Relaxed structures from a DFT study of dicobalt hexacarbonyl tert-butylacetylene adsorbed on Ir(111), with a quarter layer of O in fcc hollows (2×2)

They can include metastable forms and reference structures, such as a clean host or a free molecule. Learned potentials proposed many of the starting structures, and made any amorphous part.

A slab (C12Co2H10Ir64O10), relaxed in r2SCAN+rVV10 with the first 32 atoms held:
98
Lattice="10.8437 0 0 -5.4218 9.3909 0 0 0 32" pbc="T T F"
Ir 0 1.565 5
Ir 2.711 1.565 5
Ir 5.422 1.565 5
Ir 8.133 1.565 5
Ir -1.355 3.913 5
Ir 1.355 3.913 5
Ir 4.066 3.913 5
Ir 6.777 3.913 5
Ir -2.711 6.261 5
Ir 0 6.261 5
Ir 2.711 6.261 5
Ir 5.422 6.261 5
Ir -4.066 8.608 5
Ir -1.355 8.608 5
Ir 1.355 8.608 5
Ir 4.066 8.608 5
Ir 1.355 0.783 7.213
Ir 4.066 0.783 7.213
Ir 6.777 0.783 7.213
Ir 9.488 0.783 7.213
Ir 0 3.13 7.213
Ir 2.711 3.13 7.213
Ir 5.422 3.13 7.213
Ir 8.133 3.13 7.213
Ir -1.355 5.478 7.213
Ir 1.355 5.478 7.213
Ir 4.066 5.478 7.213
Ir 6.777 5.478 7.213
Ir -2.711 7.826 7.213
Ir 0 7.826 7.213
Ir 2.711 7.826 7.213
Ir 5.422 7.826 7.213
Ir -1.352 2.349 9.377
Ir 1.36 2.345 9.393
Ir 4.072 2.348 9.381
Ir 6.782 2.341 9.396
Ir -2.703 4.691 9.375
Ir 0 4.694 9.382
Ir 2.717 4.695 9.378
Ir 5.422 4.692 9.38
Ir -4.063 7.046 9.38
Ir -1.347 7.043 9.396
Ir 4.065 7.045 9.397
Ir 1.358 7.057 9.405
Ir -5.418 9.385 9.378
Ir -2.706 9.384 9.385
Ir 0.014 9.383 9.396
Ir 2.702 9.383 9.401
Ir 0.065 1.602 11.627
Ir 2.644 1.605 11.633
Ir 5.483 1.609 11.62
Ir 8.074 1.608 11.608
Ir 1.357 3.837 11.63
Ir -1.355 3.909 11.562
Ir 4.069 3.911 11.557
Ir 6.778 3.865 11.63
Ir -2.67 6.283 11.622
Ir -0.065 6.291 11.615
Ir 2.775 6.289 11.617
Ir 5.377 6.288 11.632
Ir -1.36 8.539 11.619
Ir 4.071 8.541 11.615
Ir -4.066 8.608 11.557
Ir 1.356 8.59 11.817
O 4.061 0.798 12.818
O 9.493 0.798 12.822
O 1.354 5.461 12.815
O 6.777 5.48 12.864
H 7.154 0.383 13.779
C 1.383 8.601 13.886
H -1.852 8.019 14.103
H -0.431 5.956 14.286
O 3.222 5.161 14.917
O 5.481 8.809 14.927
C 2.948 6.267 14.963
C 4.375 8.527 14.959
C 5.517 1.797 15.144
C 8.275 1.918 15.122
O 4.653 2.537 15.133
O 9.096 2.703 15.064
C 0.777 8.304 15.086
C -1.731 8.222 15.169
Co 2.692 7.976 15.326
H -1.784 9.3 15.32
Co 6.935 0.731 15.377
C -0.406 6.122 15.364
C -0.425 7.62 15.704
H -2.572 7.758 15.689
H 0.475 5.625 15.771
H -1.297 5.657 15.794
C 6.947 0.795 17.142
C 2.906 7.687 17.072
C -0.435 7.768 17.227
H -0.596 8.805 17.525
H -1.261 7.18 17.631
H 0.485 7.403 17.685
O 3.123 7.464 18.172
O 7.003 0.922 18.275

A slab (C12Co2H10Ir64O10), relaxed in r2SCAN+rVV10 with the first 32 atoms held:
98
Lattice="10.8437 0 0 -5.4218 9.3909 0 0 0 32" pbc="T T F"
Ir 0 1.565 5
Ir 2.711 1.565 5
Ir 5.422 1.565 5
Ir 8.133 1.565 5
Ir -1.355 3.913 5
Ir 1.355 3.913 5
Ir 4.066 3.913 5
Ir 6.777 3.913 5
Ir -2.711 6.261 5
Ir 0 6.261 5
Ir 2.711 6.261 5
Ir 5.422 6.261 5
Ir -4.066 8.608 5
Ir -1.355 8.608 5
Ir 1.355 8.608 5
Ir 4.066 8.608 5
Ir 1.355 0.783 7.213
Ir 4.066 0.783 7.213
Ir 6.777 0.783 7.213
Ir 9.488 0.783 7.213
Ir 0 3.13 7.213
Ir 2.711 3.13 7.213
Ir 5.422 3.13 7.213
Ir 8.133 3.13 7.213
Ir -1.355 5.478 7.213
Ir 1.355 5.478 7.213
Ir 4.066 5.478 7.213
Ir 6.777 5.478 7.213
Ir -2.711 7.826 7.213
Ir 0 7.826 7.213
Ir 2.711 7.826 7.213
Ir 5.422 7.826 7.213
Ir -1.351 2.349 9.383
Ir 1.358 2.346 9.396
Ir 4.07 2.348 9.383
Ir 6.782 2.346 9.395
Ir -2.702 4.691 9.379
Ir 0 4.691 9.382
Ir 2.718 4.691 9.379
Ir 5.423 4.692 9.384
Ir -4.062 7.045 9.384
Ir -1.351 7.041 9.397
Ir 1.36 7.045 9.384
Ir 4.07 7.041 9.397
Ir -5.414 9.386 9.381
Ir -2.71 9.386 9.383
Ir 0.008 9.387 9.379
Ir 2.712 9.386 9.384
Ir 0.055 1.598 11.635
Ir 2.637 1.601 11.628
Ir 5.493 1.6 11.624
Ir 8.075 1.6 11.636
Ir 1.352 3.844 11.627
Ir 6.782 3.842 11.628
Ir -1.353 3.912 11.563
Ir 4.068 3.914 11.564
Ir -2.648 6.295 11.636
Ir -0.061 6.296 11.637
Ir 2.771 6.299 11.631
Ir 5.36 6.301 11.632
Ir -1.355 8.532 11.633
Ir 4.067 8.545 11.635
Ir -4.063 8.608 11.564
Ir 1.357 8.608 11.564
O 4.068 0.788 12.807
O 9.487 0.785 12.841
O 1.357 5.475 12.83
O 6.779 5.475 12.823
H 4.055 3.461 13.623
H 4.77 6.353 14.444
C 4.081 3.392 14.722
H 2.327 6.007 15.049
O 0.546 9.315 14.966
O 0.339 3.538 15.052
O 7.863 3.83 15.131
O -2.934 9.162 15.117
C 5.705 0.977 15.325
C 2.669 0.852 15.437
C 1.357 3.167 15.416
C 6.859 3.379 15.439
C 5.038 6.373 15.504
H 6.057 5.998 15.605
C 4.077 4.133 15.836
H 5.021 7.413 15.839
Co 5.356 2.62 15.943
Co 2.898 2.541 15.983
C 2.626 6.107 16.094
C 4.039 5.548 16.328
H 2.61 7.169 16.353
H 1.892 5.593 16.717
C 2.604 2.505 17.743
C 5.635 2.507 17.701
C 4.392 5.638 17.811
H 5.419 5.313 17.988
H 4.301 6.671 18.152
H 3.726 5.021 18.417
O 5.802 2.437 18.828
O 2.411 2.497 18.868

A slab (C12Co2H10Ir64O10), relaxed in r2SCAN+rVV10 with the first 32 atoms held:
98
Lattice="10.8437 0 0 -5.4218 9.3909 0 0 0 32" pbc="T T F"
Ir 0 1.565 5
Ir 2.711 1.565 5
Ir 5.422 1.565 5
Ir 8.133 1.565 5
Ir -1.355 3.913 5
Ir 1.355 3.913 5
Ir 4.066 3.913 5
Ir 6.777 3.913 5
Ir -2.711 6.261 5
Ir 0 6.261 5
Ir 2.711 6.261 5
Ir 5.422 6.261 5
Ir -4.066 8.608 5
Ir -1.355 8.608 5
Ir 1.355 8.608 5
Ir 4.066 8.608 5
Ir 1.355 0.783 7.213
Ir 4.066 0.783 7.213
Ir 6.777 0.783 7.213
Ir 9.488 0.783 7.213
Ir 0 3.13 7.213
Ir 2.711 3.13 7.213
Ir 5.422 3.13 7.213
Ir 8.133 3.13 7.213
Ir -1.355 5.478 7.213
Ir 1.355 5.478 7.213
Ir 4.066 5.478 7.213
Ir 6.777 5.478 7.213
Ir -2.711 7.826 7.213
Ir 0 7.826 7.213
Ir 2.711 7.826 7.213
Ir 5.422 7.826 7.213
Ir -1.354 2.345 9.383
Ir 1.359 2.331 9.397
Ir 6.783 2.347 9.405
Ir 4.072 2.355 9.406
Ir -2.708 4.693 9.378
Ir -0.001 4.691 9.38
Ir 2.722 4.69 9.402
Ir 5.416 4.69 9.401
Ir -4.067 7.044 9.375
Ir -1.361 7.05 9.402
Ir 1.375 7.042 9.412
Ir 4.071 7.043 9.427
Ir -5.416 9.385 9.376
Ir -2.706 9.387 9.375
Ir 0.009 9.388 9.381
Ir 2.714 9.388 9.386
Ir 1.325 3.886 11.531
Ir 0.04 1.572 11.626
Ir 2.661 1.58 11.62
Ir 5.484 1.586 11.633
Ir 8.087 1.592 11.642
Ir -1.321 3.931 11.563
Ir 4.052 3.929 11.598
Ir 6.794 3.856 11.63
Ir -2.667 6.29 11.625
Ir -0.013 6.263 11.553
Ir 2.719 6.268 11.61
Ir 5.423 6.309 11.611
Ir -4.055 8.612 11.565
Ir -1.357 8.562 11.63
Ir 1.359 8.579 11.562
Ir 4.083 8.582 11.623
O 4.079 0.799 12.858
O 9.481 0.796 12.882
O 6.786 5.461 12.871
O 3.954 4.084 13.675
O 2.746 5.99 13.717
H 1.396 2.912 13.953
H 0.021 6.071 13.988
H -1.381 3.936 14.095
C 3.228 4.952 14.242
H -1.285 6.825 14.921
C 1.341 3.309 14.962
C -0.334 6.294 15.006
C -1.651 4.172 15.137
H -2.583 4.74 15.117
H 0.398 6.957 15.468
H -1.828 3.228 15.654
C 0.735 4.198 15.732
C -0.535 4.995 15.799
O 2.923 0.114 15.854
Co 2.651 4.461 15.995
C 2.376 1.055 16.198
C 4.265 3.891 16.482
C 2.605 6.114 16.643
Co 1.465 2.511 16.693
O 5.296 3.541 16.823
O 2.613 7.186 17.034
C -0.059 1.734 17.115
C -0.909 5.332 17.244
H -1.812 5.943 17.261
O 9.81 1.213 17.402
H -0.107 5.889 17.733
H -1.097 4.423 17.819
C 2.045 3.013 18.294
O 2.414 3.304 19.337

A slab (C12Co2H10Ir64O10), relaxed in r2SCAN+rVV10 with the first 32 atoms held:
98
Lattice="10.8437 0 0 -5.4218 9.3909 0 0 0 32" pbc="T T F"
Ir 0 1.565 5
Ir 2.711 1.565 5
Ir 5.422 1.565 5
Ir 8.133 1.565 5
Ir -1.355 3.913 5
Ir 1.355 3.913 5
Ir 4.066 3.913 5
Ir 6.777 3.913 5
Ir -2.711 6.261 5
Ir 0 6.261 5
Ir 2.711 6.261 5
Ir 5.422 6.261 5
Ir -4.066 8.608 5
Ir -1.355 8.608 5
Ir 1.355 8.608 5
Ir 4.066 8.608 5
Ir 1.355 0.783 7.213
Ir 4.066 0.783 7.213
Ir 6.777 0.783 7.213
Ir 9.488 0.783 7.213
Ir 0 3.13 7.213
Ir 2.711 3.13 7.213
Ir 5.422 3.13 7.213
Ir 8.133 3.13 7.213
Ir -1.355 5.478 7.213
Ir 1.355 5.478 7.213
Ir 4.066 5.478 7.213
Ir 6.777 5.478 7.213
Ir -2.711 7.826 7.213
Ir 0 7.826 7.213
Ir 2.711 7.826 7.213
Ir 5.422 7.826 7.213
Ir 0.017 0 9.422
Ir 8.142 -0.001 9.382
Ir -1.33 2.341 9.414
Ir 1.365 2.349 9.424
Ir 4.073 2.324 9.432
Ir 6.778 2.349 9.428
Ir -2.707 4.699 9.376
Ir 0.002 4.699 9.364
Ir 2.722 4.685 9.363
Ir 5.423 4.69 9.383
Ir -1.357 7.034 9.393
Ir 1.359 7.047 9.363
Ir 4.084 7.031 9.387
Ir -4.056 7.079 9.417
Ir -2.714 9.386 9.422
Ir -0.01 9.383 9.388
Ir 1.374 8.623 11.528
Ir 4.005 8.557 11.542
Ir 5.457 1.573 11.6
Ir 8.141 1.574 11.575
Ir -1.372 3.93 11.55
Ir 4.092 3.927 11.556
Ir 6.792 3.897 11.622
Ir 1.338 3.981 11.554
Ir -2.659 6.285 11.606
Ir -0.033 6.29 11.613
Ir 2.752 6.278 11.62
Ir 5.38 6.277 11.621
Ir 2.716 1.627 11.694
Ir -0.019 1.668 11.717
Ir -1.312 8.623 11.661
Ir -4.063 8.624 11.759
O 1.367 5.522 12.895
O 6.78 5.481 12.875
C 2.749 2.301 13.54
Co 9.938 0.21 13.585
O 5.284 0.992 13.583
C -0.784 9.254 13.58
C -4.075 8.239 13.721
C -0.119 2.034 13.79
Co 1.447 0.887 13.895
O 3.29 3.157 14.147
H -3.237 7.656 14.103
C 3.059 9.301 14.443
O -0.498 2.931 14.463
O -1.099 8.607 14.551
C 5.708 8.557 14.567
O -1.508 5.672 14.761
H 4.993 6.027 14.887
O 2.063 9.115 14.978
C -0.486 5.923 15.258
H 3.574 6.994 15.321
C 1.966 1.167 15.534
C 4.568 6.689 15.646
O 0.528 6.16 15.765
H -3.647 6.504 15.829
C 5.507 7.889 15.914
C -4.012 7.319 16.453
H -3.23 8.076 16.524
O 2.333 1.403 16.587
H 4.46 6.12 16.572
H 3.962 9.265 16.645
C 4.896 8.812 16.97
H 0.16 0.221 17.249
H 6.655 6.921 17.454
H 4.682 8.23 17.868

A slab (C12Co2H10Ir64O10), relaxed in rev-vdW-DF2 with the first 32 atoms held:
98
Lattice="10.9141 0 0 -5.4571 9.4519 0 0 0 32.208" pbc="T T F"
Ir 0 1.575 5.032
Ir 2.729 1.575 5.032
Ir 5.457 1.575 5.032
Ir 8.186 1.575 5.032
Ir -1.364 3.938 5.032
Ir 1.364 3.938 5.032
Ir 4.092 3.938 5.032
Ir 6.821 3.938 5.032
Ir -2.729 6.302 5.032
Ir 0 6.302 5.032
Ir 2.729 6.302 5.032
Ir 5.457 6.302 5.032
Ir -4.092 8.664 5.032
Ir -1.364 8.664 5.032
Ir 1.364 8.664 5.032
Ir 4.092 8.664 5.032
Ir 1.364 0.788 7.26
Ir 4.092 0.788 7.26
Ir 6.821 0.788 7.26
Ir 9.55 0.788 7.26
Ir 0 3.15 7.26
Ir 2.729 3.15 7.26
Ir 5.457 3.15 7.26
Ir 8.186 3.15 7.26
Ir -1.364 5.514 7.26
Ir 1.364 5.514 7.26
Ir 4.092 5.514 7.26
Ir 6.821 5.514 7.26
Ir -2.729 7.877 7.26
Ir 0 7.877 7.26
Ir 2.729 7.877 7.26
Ir 5.457 7.877 7.26
Ir -1.361 2.364 9.438
Ir 4.098 2.363 9.442
Ir -2.722 4.722 9.437
Ir 0 4.726 9.443
Ir 2.733 4.726 9.44
Ir 5.457 4.724 9.441
Ir -4.091 7.091 9.441
Ir -5.455 9.447 9.439
Ir -2.724 9.446 9.445
Ir 1.368 2.36 9.459
Ir 6.825 2.357 9.463
Ir -1.357 7.09 9.463
Ir 1.367 7.106 9.468
Ir 4.091 7.091 9.463
Ir 0.013 9.445 9.458
Ir 2.718 9.444 9.463
Ir -1.364 3.934 11.635
Ir 4.095 3.937 11.629
Ir -4.093 8.664 11.63
Ir 0.061 1.61 11.7
Ir 2.665 1.613 11.706
Ir 5.513 1.617 11.693
Ir 8.131 1.613 11.682
Ir 1.365 3.867 11.701
Ir 6.822 3.895 11.702
Ir -2.691 6.322 11.694
Ir -0.06 6.327 11.687
Ir 2.787 6.328 11.69
Ir 5.416 6.327 11.705
Ir -1.37 8.601 11.692
Ir 4.096 8.603 11.689
Ir 1.363 8.644 11.907
O 4.086 0.807 12.912
O 9.557 0.805 12.916
O 1.364 5.493 12.908
O 6.822 5.515 12.956
H 7.177 0.383 13.869
C 1.38 8.659 13.99
H -1.846 8.08 14.18
H -0.419 5.987 14.384
O 3.246 5.202 15.054
C 2.962 6.316 15.089
C 4.389 8.595 15.096
O 5.502 8.88 15.08
O 9.126 2.725 15.22
C 0.766 8.352 15.19
C 5.52 1.8 15.28
C 8.297 1.935 15.258
O 4.646 2.54 15.29
C -1.748 8.259 15.261
Co 2.693 8.033 15.444
H -1.821 9.341 15.438
Co 6.952 0.734 15.498
C -0.41 6.158 15.468
C -0.439 7.662 15.806
H -2.601 7.769 15.756
H -1.31 5.684 15.892
H 0.474 5.662 15.893
C 2.908 7.739 17.202
C 6.962 0.802 17.274
C -0.458 7.809 17.335
H -0.61 8.854 17.637
H -1.299 7.225 17.736
H 0.461 7.43 17.8
O 3.137 7.505 18.306
O 7.017 0.947 18.413

A slab (C12Co2H10Ir64O10), relaxed in vdW-DF2 with the first 32 atoms held:
98
Lattice="11.2731 0 0 -5.6365 9.7628 0 0 0 33.2672" pbc="T T F"
Ir 0 1.627 5.198
Ir 2.818 1.627 5.198
Ir 5.637 1.627 5.198
Ir 8.455 1.627 5.198
Ir -1.409 4.068 5.198
Ir 1.409 4.068 5.198
Ir 4.227 4.068 5.198
Ir 7.045 4.068 5.198
Ir -2.818 6.509 5.198
Ir 0 6.509 5.198
Ir 2.818 6.509 5.198
Ir 5.637 6.509 5.198
Ir -4.227 8.949 5.198
Ir -1.409 8.949 5.198
Ir 1.409 8.949 5.198
Ir 4.227 8.949 5.198
Ir 1.409 0.814 7.499
Ir 4.227 0.814 7.499
Ir 7.045 0.814 7.499
Ir 9.864 0.814 7.499
Ir 0 3.254 7.499
Ir 2.818 3.254 7.499
Ir 5.637 3.254 7.499
Ir 8.455 3.254 7.499
Ir -1.409 5.695 7.499
Ir 1.409 5.695 7.499
Ir 4.227 5.695 7.499
Ir 7.045 5.695 7.499
Ir -2.818 8.136 7.499
Ir 0 8.136 7.499
Ir 2.818 8.136 7.499
Ir 5.637 8.136 7.499
Ir -1.409 2.441 9.739
Ir 4.231 2.439 9.745
Ir -2.811 4.877 9.734
Ir 0 4.885 9.745
Ir 2.824 4.883 9.742
Ir 5.636 4.88 9.741
Ir -4.227 7.324 9.74
Ir -5.633 9.757 9.74
Ir -2.813 9.758 9.749
Ir 1.409 2.441 9.765
Ir 7.047 2.431 9.763
Ir -1.401 7.327 9.762
Ir 1.411 7.345 9.777
Ir 4.218 7.328 9.764
Ir 0.015 9.756 9.756
Ir 2.809 9.756 9.761
Ir -1.409 4.061 12.006
Ir 4.232 4.063 11.998
Ir -4.225 8.948 12
Ir 0.094 1.68 12.106
Ir 2.708 1.688 12.108
Ir 5.737 1.682 12.092
Ir 8.365 1.683 12.077
Ir 1.408 3.946 12.106
Ir 7.048 3.978 12.107
Ir -2.746 6.548 12.098
Ir -0.101 6.559 12.082
Ir 2.919 6.561 12.095
Ir 5.554 6.559 12.11
Ir -1.412 8.836 12.095
Ir 4.228 8.848 12.09
Ir 1.403 8.917 12.414
O 4.216 0.834 13.225
O 9.869 0.829 13.249
O 1.415 5.667 13.221
O 7.043 5.694 13.284
H 7.563 0.324 14.472
C 1.464 9.003 14.539
H -0.534 6.53 14.698
H -1.756 8.848 14.883
O 3.261 5.436 15.604
C 4.587 8.91 15.624
O 5.696 9.205 15.552
C 5.786 1.938 15.75
O 4.92 2.684 15.672
C 3.053 6.564 15.681
C 8.653 2.032 15.849
O 9.514 2.785 15.769
C -0.433 6.534 15.782
C 0.881 8.7 15.752
H 0.445 5.942 16.047
Co 2.849 8.341 16.046
C -1.647 8.749 15.961
Co 7.239 0.829 16.102
H -1.316 6.046 16.203
C -0.343 7.985 16.339
H -2.51 8.198 16.342
H -1.664 9.749 16.4
C 7.146 0.928 17.922
C -0.279 7.887 17.886
C 3.068 8.126 17.864
H 0.593 7.324 18.22
H -1.168 7.364 18.243
H -0.267 8.871 18.356
O 3.28 7.974 18.986
O 7.127 1.087 19.061

A slab (C12Co2H10Ir64O10), relaxed in rev-vdW-DF2 with the first 32 atoms held:
98
Lattice="10.9141 0 0 -5.4571 9.4519 0 0 0 32.208" pbc="T T F"
Ir 0 1.575 5.032
Ir 2.729 1.575 5.032
Ir 5.457 1.575 5.032
Ir 8.186 1.575 5.032
Ir -1.364 3.938 5.032
Ir 1.364 3.938 5.032
Ir 4.092 3.938 5.032
Ir 6.821 3.938 5.032
Ir -2.729 6.302 5.032
Ir 0 6.302 5.032
Ir 2.729 6.302 5.032
Ir 5.457 6.302 5.032
Ir -4.092 8.664 5.032
Ir -1.364 8.664 5.032
Ir 1.364 8.664 5.032
Ir 4.092 8.664 5.032
Ir 1.364 0.788 7.26
Ir 4.092 0.788 7.26
Ir 6.821 0.788 7.26
Ir 9.55 0.788 7.26
Ir 0 3.15 7.26
Ir 2.729 3.15 7.26
Ir 5.457 3.15 7.26
Ir 8.186 3.15 7.26
Ir -1.364 5.514 7.26
Ir 1.364 5.514 7.26
Ir 4.092 5.514 7.26
Ir 6.821 5.514 7.26
Ir -2.729 7.877 7.26
Ir 0 7.877 7.26
Ir 2.729 7.877 7.26
Ir 5.457 7.877 7.26
Ir 8.195 0 9.441
Ir -2.726 4.73 9.437
Ir 0.001 4.73 9.426
Ir 2.738 4.716 9.426
Ir 5.459 4.721 9.441
Ir 1.367 7.092 9.425
Ir -0.012 9.445 9.449
Ir 0.016 0.002 9.486
Ir 4.098 2.339 9.493
Ir -1.339 2.356 9.475
Ir 1.373 2.365 9.489
Ir 6.821 2.365 9.492
Ir -4.083 7.126 9.476
Ir -1.367 7.081 9.459
Ir 4.11 7.076 9.45
Ir -2.733 9.448 9.488
Ir -1.382 3.956 11.623
Ir 1.347 4.005 11.629
Ir 4.119 3.955 11.626
Ir 4.03 8.61 11.615
Ir 1.383 8.679 11.601
Ir 5.491 1.584 11.674
Ir 8.195 1.58 11.651
Ir 6.835 3.924 11.695
Ir -2.679 6.323 11.679
Ir -0.032 6.33 11.688
Ir 2.768 6.318 11.692
Ir 5.419 6.314 11.692
Ir -1.322 8.68 11.735
Ir 2.734 1.64 11.776
Ir -0.019 1.678 11.794
Ir -4.095 8.68 11.836
O 6.825 5.515 12.966
O 1.377 5.56 12.98
C 2.771 2.308 13.637
Co 10.01 0.208 13.677
O 5.32 0.998 13.668
C -0.786 9.313 13.665
C -4.096 8.295 13.811
C -0.148 2.026 13.879
Co 1.461 0.882 13.984
H -3.247 7.707 14.186
O 3.308 3.166 14.258
O -0.505 2.928 14.569
O -1.099 8.66 14.642
C 3.093 9.4 14.568
C 5.763 8.614 14.67
H 5.016 6.075 14.982
O -1.355 5.712 15.069
O 2.097 9.262 15.133
H 3.601 7.067 15.426
C -0.307 5.986 15.513
C 1.975 1.173 15.636
C 4.6 6.747 15.748
H -3.664 6.538 15.909
O 0.737 6.247 15.968
C 5.557 7.94 16.019
C -4.031 7.351 16.55
H -3.239 8.108 16.637
O 2.339 1.413 16.698
H 4.485 6.174 16.681
H 4.034 9.353 16.764
C 4.96 8.864 17.089
H 0.211 0.193 17.392
H 6.702 6.933 17.551
H 4.72 8.268 17.982

A slab (C12Co2H10Ir64O10), relaxed in vdW-DF2 with the first 32 atoms held:
98
Lattice="11.2731 0 0 -5.6365 9.7628 0 0 0 33.2672" pbc="T T F"
Ir 0 1.627 5.198
Ir 2.818 1.627 5.198
Ir 5.637 1.627 5.198
Ir 8.455 1.627 5.198
Ir -1.409 4.068 5.198
Ir 1.409 4.068 5.198
Ir 4.227 4.068 5.198
Ir 7.045 4.068 5.198
Ir -2.818 6.509 5.198
Ir 0 6.509 5.198
Ir 2.818 6.509 5.198
Ir 5.637 6.509 5.198
Ir -4.227 8.949 5.198
Ir -1.409 8.949 5.198
Ir 1.409 8.949 5.198
Ir 4.227 8.949 5.198
Ir 1.409 0.814 7.499
Ir 4.227 0.814 7.499
Ir 7.045 0.814 7.499
Ir 9.864 0.814 7.499
Ir 0 3.254 7.499
Ir 2.818 3.254 7.499
Ir 5.637 3.254 7.499
Ir 8.455 3.254 7.499
Ir -1.409 5.695 7.499
Ir 1.409 5.695 7.499
Ir 4.227 5.695 7.499
Ir 7.045 5.695 7.499
Ir -2.818 8.136 7.499
Ir 0 8.136 7.499
Ir 2.818 8.136 7.499
Ir 5.637 8.136 7.499
Ir 8.47 0.004 9.74
Ir -2.817 4.888 9.741
Ir 0.002 4.884 9.726
Ir 2.827 4.868 9.724
Ir 5.639 4.885 9.74
Ir 1.41 7.327 9.722
Ir -0.019 9.753 9.748
Ir 0.024 0.006 9.796
Ir 2.805 0.004 9.81
Ir -1.379 2.433 9.782
Ir 1.412 2.443 9.809
Ir 4.222 2.41 9.809
Ir 7.032 2.448 9.799
Ir -1.418 7.315 9.757
Ir 4.244 7.315 9.758
Ir -4.216 7.367 9.788
Ir 8.454 1.652 12.014
Ir -1.425 4.087 11.992
Ir 1.385 4.132 12.009
Ir 4.266 4.091 11.986
Ir 4.16 8.902 12.006
Ir 1.439 8.968 11.957
Ir 5.681 1.639 12.063
Ir 7.065 3.999 12.099
Ir 2.892 6.543 12.101
Ir -2.708 6.573 12.084
Ir -0.063 6.566 12.091
Ir 5.549 6.552 12.08
Ir -1.348 8.968 12.148
Ir -0.034 1.744 12.245
Ir 2.825 1.725 12.211
Ir -4.222 8.973 12.271
O 7.053 5.709 13.267
O 1.415 5.765 13.341
O 5.51 0.989 14.12
C 2.885 2.347 14.132
C -0.786 9.622 14.127
Co 10.37 0.11 14.171
C -4.218 8.579 14.287
C -0.143 2.03 14.364
Co 1.532 0.902 14.53
H -3.341 8.038 14.634
O 3.412 3.185 14.781
O -0.538 2.894 15.082
C 5.973 8.766 15.137
O -1.11 8.956 15.097
C 3.242 9.651 15.1
H 5.216 6.167 15.364
O -1.115 5.912 15.617
O 2.239 9.556 15.66
H 3.816 7.149 15.838
C -0.065 6.29 15.975
C 4.806 6.81 16.146
C 1.988 1.172 16.25
H -3.753 6.655 16.257
O 0.985 6.656 16.344
C 5.776 8.002 16.458
C -4.146 7.395 16.956
H 4.688 6.211 17.053
H -3.385 8.163 17.112
O 2.316 1.367 17.333
H 4.229 9.326 17.324
C 5.18 8.871 17.595
H 6.952 6.894 17.91
H -5.409 9.665 17.895
H 5.002 8.239 18.469

A slab (Ir64O4), relaxed in r2SCAN+rVV10 with the first 32 atoms held:
68
Lattice="10.8437 0 0 -5.4218 9.3909 0 0 0 25" pbc="T T F"
Ir 0 1.565 5
Ir 2.711 1.565 5
Ir 5.422 1.565 5
Ir 8.133 1.565 5
Ir -1.355 3.913 5
Ir 1.355 3.913 5
Ir 4.066 3.913 5
Ir 6.777 3.913 5
Ir -2.711 6.261 5
Ir 0 6.261 5
Ir 2.711 6.261 5
Ir 5.422 6.261 5
Ir -4.066 8.608 5
Ir -1.355 8.608 5
Ir 1.355 8.608 5
Ir 4.066 8.608 5
Ir 1.355 0.783 7.213
Ir 4.066 0.783 7.213
Ir 6.777 0.783 7.213
Ir 9.488 0.783 7.213
Ir 0 3.13 7.213
Ir 2.711 3.13 7.213
Ir 5.422 3.13 7.213
Ir 8.133 3.13 7.213
Ir -1.355 5.478 7.213
Ir 1.355 5.478 7.213
Ir 4.066 5.478 7.213
Ir 6.777 5.478 7.213
Ir -2.711 7.826 7.213
Ir 0 7.826 7.213
Ir 2.711 7.826 7.213
Ir 5.422 7.826 7.213
Ir 4.078 2.345 9.396
Ir 6.785 2.343 9.42
Ir 9.486 2.346 9.376
Ir 1.35 2.351 9.4
Ir -2.709 4.694 9.381
Ir 0 4.698 9.376
Ir 2.716 4.693 9.383
Ir 5.424 4.694 9.383
Ir -4.063 7.042 9.383
Ir -1.348 7.039 9.42
Ir 1.36 7.05 9.394
Ir 4.075 7.038 9.401
Ir -5.417 9.387 9.383
Ir -2.703 9.382 9.395
Ir 0.006 9.387 9.351
Ir 2.708 9.383 9.394
Ir 0.043 1.594 11.63
Ir 2.675 1.586 11.551
Ir 5.425 1.603 11.63
Ir 8.134 1.607 11.62
Ir -1.359 3.915 11.564
Ir 1.352 3.861 11.629
Ir 4.068 3.879 11.561
Ir 6.777 3.867 11.624
Ir -0.036 6.239 11.62
Ir -2.671 6.284 11.625
Ir 2.757 6.29 11.63
Ir 5.369 6.291 11.641
Ir -4.037 8.623 11.56
Ir -1.387 8.587 11.63
Ir 1.331 8.623 11.607
Ir 4.063 8.554 11.63
O 5.376 0.026 12.901
O 9.507 0.767 12.87
O 1.378 5.469 12.87
O 6.773 5.48 12.863
